Relaxed crystal structures

ScPtAs (Pnma), relaxed in r2SCAN:
{"group": "Pnma", "cell": {"a": 6.723, "b": 3.973, "c": 7.665}, "sites": [["Sc", "4c", 0.0341, 0.25, 0.6863], ["Pt", "4c", 0.146, 0.25, 0.0636], ["As", "4c", 0.2405, 0.25, 0.378]]}
